Relaxed structures: P42/n Ag4SiO4(111) on R-3m CdCN2(01-12)

1 cell of Ag4SiO4(111) on 4 of CdCN2(01-12), with [10-1] along [4-1-3-1]; the film is strained by +0.8% and +0.7% in the plane and −0.9% along its normal. The learned potential PET-MAD placed the film on the substrate, for up to three pairs of terminations. DFT then relaxed up to 6 Å on each side of the interface, with the rest of the substrate held and the rest of the film rigid, and the same atoms of each slab alone.

The interface (56 Ag, 28 C, 28 Cd, 56 N, 56 O and 14 Si atoms), relaxed in r2SCAN+rVV10:
238
Lattice="7.0657 5.2726 0 -7.0657 5.2726 0 0 0 56" pbc="T T F"
N -1.763 1.879 6.576
N 1.77 1.879 6.576
N -1.763 7.151 6.576
N 1.77 7.151 6.576
C -5.296 5.977 6.889
C -1.764 5.977 6.889
C 1.769 5.977 6.889
C 5.302 5.977 6.889
Cd -3.53 3.27 6.975
Cd 0.003 3.27 6.975
Cd 3.536 3.27 6.975
Cd 0.003 8.543 6.975
N -5.297 4.783 7.226
N -1.764 4.783 7.226
N 1.769 4.783 7.226
N 5.302 4.783 7.226
N -3.534 3.132 9.328
N -0.001 3.132 9.328
N 3.532 3.132 9.328
N -0.001 8.405 9.328
C 0 1.978 9.735
Cd -5.3 4.621 9.664
Cd -1.767 4.621 9.664
Cd 1.765 4.621 9.664
Cd 5.298 4.621 9.664
C -3.533 7.251 9.735
C 0 7.251 9.735
C 3.533 7.251 9.735
N 0.001 0.822 10.142
N -3.532 6.095 10.142
N 0.001 6.094 10.142
N 3.534 6.095 10.142
N -5.299 4.309 12.025
N -1.766 4.309 12.025
N 1.766 4.309 12.025
N 5.299 4.309 12.025
Cd 0 0.538 12.501
C -1.766 3.175 12.501
C 1.766 3.175 12.501
Cd -3.533 5.811 12.501
Cd 0 5.811 12.501
Cd 3.533 5.811 12.501
C -1.766 8.447 12.501
C 1.766 8.447 12.501
N -1.766 2.04 12.977
N 1.766 2.04 12.977
N -1.766 7.313 12.977
N 1.766 7.313 12.977
N 0 0.22 14.846
N -3.533 5.492 14.846
N 0 5.492 14.846
N 3.533 5.492 14.846
Cd -1.766 1.722 15.322
Cd 1.766 1.722 15.322
C -3.533 4.358 15.322
C 0 4.358 15.322
C 3.533 4.358 15.322
Cd -1.766 6.994 15.322
Cd 1.766 6.994 15.322
C 0 9.631 15.322
N -3.533 3.224 15.798
N 0 3.224 15.798
N 3.533 3.224 15.798
N 0 8.496 15.798
N -1.766 1.403 17.668
N 1.766 1.403 17.668
N -1.766 6.676 17.668
N 1.766 6.676 17.668
Cd -3.533 2.905 18.144
Cd 0 2.905 18.144
Cd 3.533 2.905 18.144
C -5.299 5.542 18.144
C -1.766 5.542 18.144
C 1.766 5.542 18.144
C 5.299 5.542 18.144
Cd 0 8.178 18.144
N -5.299 4.407 18.619
N -1.766 4.407 18.619
N 1.766 4.407 18.619
N 5.299 4.407 18.619
N -3.513 2.63 20.477
N -0.005 2.592 20.51
N -3.561 7.883 20.514
N -0.005 7.864 20.497
C -0.047 1.428 20.909
Cd 1.74 4.157 20.926
C -3.509 6.734 20.948
C 3.552 6.764 20.931
Cd -5.295 4.118 20.964
Cd -1.74 4.097 20.986
Cd 5.273 4.067 20.957
C -0.018 6.733 20.975
N -0.084 0.27 21.306
N -3.464 5.591 21.389
N 3.548 5.625 21.388
N -0.025 5.607 21.464
N 1.561 1.571 23.316
C 1.659 2.769 23.349
N 1.766 4.015 23.338
N 1.861 9.069 23.29
N -1.768 3.754 23.418
N -1.807 9.112 23.422
Cd 3.54 5.379 23.69
Cd 0.03 10.487 23.727
Cd -3.588 5.486 23.751
C -1.755 7.937 23.817
C 1.868 7.948 23.804
C -1.764 2.634 23.893
Cd 0.05 5.421 23.887
N -1.711 6.78 24.2
N 1.869 6.843 24.335
N -1.754 1.476 24.359
O -4.357 6.335 25.772
Ag 1.336 2.665 25.886
O 0.465 10.056 25.997
O 0.054 4.355 26.162
O -4.124 3.815 26.305
Ag -2.054 3.976 26.32
Ag 5.562 6.35 26.429
Si -5.096 5.107 26.559
Ag -0.262 8.176 26.823
Ag 2.52 7.161 26.959
Ag 3.365 3.439 27.563
Si 0.289 4.988 27.678
O 1.887 5.351 27.813
O -0.665 6.295 27.858
O -5.055 5.506 28.15
Ag -2.828 6.096 28.236
O 5.897 6.053 28.497
Ag 1.047 2.023 28.673
O -0.067 3.851 28.809
Ag -2.329 2.507 28.994
O -0.363 8.872 29.283
O 4.147 4.334 29.46
Ag 1.775 8.864 29.547
Si 5.691 4.846 29.58
O -3.214 4.244 29.783
Ag 2.359 5.993 29.866
Ag -0.697 7.097 30.384
Ag 3.45 2.595 30.452
Ag 0.486 3.717 30.922
O 6.013 5.423 31.084
Si -2.947 4.838 31.273
O -1.413 5.391 31.402
Ag -6.066 5.992 31.373
O -3.955 6.086 31.594
Ag -1.975 1.877 31.894
O 2.783 6.097 31.974
O -3.166 3.606 32.329
Ag 1.586 7.825 32.397
O 3.571 3.616 32.71
O 1.031 4.314 32.899
Ag -1.378 8.972 32.922
Si 2.564 4.865 33.03
O 0.672 9.552 33.219
Ag -0.858 5.993 33.375
Ag 0.309 2.554 33.845
Ag -3.845 7.151 33.907
Ag -2.653 3.717 34.377
O 2.873 5.423 34.539
Si -6.087 4.838 34.728
Ag 4.926 5.992 34.827
O -4.553 5.391 34.856
O -0.029 0.813 35.049
Ag 1.951 7.149 35.348
O -0.356 6.097 35.428
O 0.761 8.878 35.783
Ag -1.553 7.825 35.852
O 0.431 3.616 36.165
Ag 2.548 3.699 36.377
O -2.109 4.314 36.353
Si -0.575 4.865 36.484
O 4.599 4.279 36.674
Ag -3.997 5.994 36.829
Ag -2.83 2.554 37.299
Ag 0.082 1.878 37.361
Ag 1.274 8.99 37.831
O -0.266 5.423 37.993
Si 4.906 4.838 38.182
O 6.44 5.391 38.311
Ag 1.787 5.992 38.281
O 3.898 6.086 38.503
Ag -1.188 7.149 38.802
O -3.495 6.097 38.883
O 4.687 3.606 39.238
Ag 2.374 2.552 39.306
O -2.708 3.616 39.619
Ag -0.591 3.699 39.831
O -5.248 4.314 39.807
Si -3.714 4.865 39.939
O 1.459 4.279 40.128
Ag -0.071 0.721 40.283
Ag 4.008 7.151 40.815
Ag 1.097 7.827 40.754
Ag -1.865 8.99 41.285
O -3.405 5.423 41.447
Si 1.767 4.838 41.636
Ag -1.352 5.992 41.736
O 3.3 5.391 41.765
O 0.759 6.086 41.957
O 0.431 0.824 42.337
Ag -4.327 7.149 42.257
O 1.548 3.606 42.692
Ag -0.766 2.552 42.76
O 1.219 8.888 43.073
Ag -3.73 3.699 43.285
O 5.745 4.314 43.262
Si 0.213 10.138 43.393
O -1.68 4.279 43.582
Ag 3.856 5.994 43.738
Ag 0.843 7.138 44.24
Ag -2.033 7.867 44.272
Ag 1.954 3.699 44.808
O -6.578 5.451 44.889
Si -1.355 4.848 45.086
O 0.175 5.394 45.227
Ag -4.5 5.954 45.167
O -2.389 6.084 45.37
Ag -0.465 1.889 45.633
O 4.241 5.956 45.846
O -1.544 3.62 46.141
Ag 3.202 7.862 46.112
Ag 0.055 8.967 46.638
O -2.094 8.786 46.775
O -4.933 4.275 46.886
O 2.409 4.293 46.891
Si 3.98 4.796 46.976
Ag 1.059 6.326 47.084
Ag 1.741 2.453 47.678
Ag -2.576 6.94 47.772
Ag -1.884 3.475 48.325
Si -4.768 4.691 48.497
O 4.227 5.472 48.462
Ag -0.78 0.598 48.562
O -5.787 5.976 48.745
O -3.239 5.201 48.78
Ag 3.011 7.077 48.967
O 1.865 8.681 49.387

The strained slab of P42/n Ag4SiO4(111) alone (56 Ag, 56 O and 14 Si atoms), relaxed in r2SCAN+rVV10:
126
Lattice="7.0657 5.2726 0 -7.0657 5.2726 0 0 0 38.4" pbc="T T F"
O -4.631 6.302 7.15
Ag 1.305 2.648 7.573
O -4.045 3.741 7.814
O 0.466 9.819 7.817
Ag -1.985 3.824 7.986
O 0.07 4.247 8.074
Si -5.06 5.035 8.065
Ag -0.89 1.02 8.196
Ag -0.207 8.067 8.783
Ag 2.564 7.264 8.873
Ag 3.266 3.396 9.447
Si 0.326 4.919 9.559
O 1.899 5.412 9.645
O -4.87 5.46 9.671
O -0.667 6.199 9.769
Ag -2.801 6.028 9.916
O 5.867 6.09 10.383
Ag 1.116 1.861 10.456
O 0.057 3.762 10.69
Ag -2.295 2.554 10.869
O -0.367 8.9 11.161
O 4.134 4.329 11.309
Ag 1.756 8.999 11.345
Si 5.667 4.867 11.443
O -3.238 4.265 11.641
Ag 2.359 6.015 11.725
Ag 3.446 2.584 12.296
Ag -0.703 7.12 12.271
Ag 0.467 3.727 12.789
O 5.993 5.432 12.951
Si -2.967 4.848 13.14
Ag -6.086 6.002 13.239
O -1.433 5.4 13.268
O -3.975 6.095 13.461
Ag -1.995 1.886 13.76
O 2.763 6.106 13.84
O -3.186 3.615 14.195
Ag 1.566 7.834 14.264
O 3.551 3.625 14.577
O 1.011 4.323 14.765
Ag -1.398 8.981 14.789
Si 2.544 4.874 14.896
O 0.652 9.561 15.086
Ag -0.878 6.003 15.241
Ag 0.289 2.563 15.711
Ag -3.865 7.16 15.773
Ag -2.673 3.727 16.243
O 2.854 5.432 16.405
Si -6.106 4.848 16.594
O -4.572 5.4 16.723
Ag 4.906 6.002 16.693
O -0.049 0.822 16.915
Ag 1.932 7.158 17.214
O -0.376 6.106 17.295
O 0.741 8.887 17.65
Ag -1.573 7.834 17.718
O 0.412 3.625 18.031
Ag 2.529 3.708 18.243
O -2.128 4.323 18.22
Si -0.595 4.874 18.351
O 4.579 4.288 18.54
Ag -4.017 6.003 18.695
Ag 0.062 1.887 19.227
Ag -2.85 2.563 19.166
Ag 1.254 8.999 19.697
O -0.285 5.432 19.86
Si 4.886 4.848 20.048
Ag 1.767 6.002 20.148
O 6.42 5.4 20.177
O 3.878 6.095 20.369
O -3.515 6.106 20.749
Ag -1.207 7.158 20.669
O 4.668 3.615 21.104
Ag 2.354 2.561 21.172
O -2.728 3.625 21.485
Ag -0.611 3.708 21.697
O -5.268 4.323 21.674
Si -3.734 4.874 21.805
O 1.44 4.288 21.994
Ag -0.09 0.73 22.15
Ag 1.077 7.836 22.62
Ag 3.988 7.16 22.682
Ag -1.885 8.999 23.151
O -3.425 5.432 23.314
Si 1.747 4.848 23.503
O 3.281 5.4 23.631
Ag -1.372 6.002 23.602
O 0.739 6.095 23.824
Ag -4.347 7.158 24.123
O 0.411 0.833 24.203
Ag -0.785 2.561 24.627
O 1.528 3.615 24.558
O 1.199 8.898 24.94
O 5.725 4.323 25.128
Ag -3.75 3.708 25.152
Si 0.193 10.147 25.259
O -1.7 4.288 25.449
Ag 3.836 6.003 25.604
Ag 0.823 7.147 26.106
Ag -2.053 7.876 26.138
Ag 1.934 3.708 26.674
O -6.598 5.46 26.755
Si -1.374 4.857 26.953
Ag -4.52 5.963 27.033
O 0.155 5.403 27.094
O -2.408 6.093 27.236
Ag -0.485 1.898 27.5
O 4.221 5.965 27.713
O -1.564 3.629 28.008
Ag 3.182 7.871 27.978
Ag 0.035 8.976 28.504
O -2.114 8.795 28.641
O -4.952 4.284 28.752
O 2.389 4.302 28.757
Si 3.96 4.805 28.843
Ag 1.039 6.335 28.951
Ag 1.721 2.462 29.544
Ag -2.595 6.949 29.639
Ag -1.904 3.484 30.191
O 4.207 5.481 30.329
Ag -0.8 0.607 30.428
Si -4.788 4.7 30.364
O -3.258 5.21 30.647
O -5.807 5.985 30.611
Ag 2.991 7.086 30.833
O 1.845 8.69 31.253
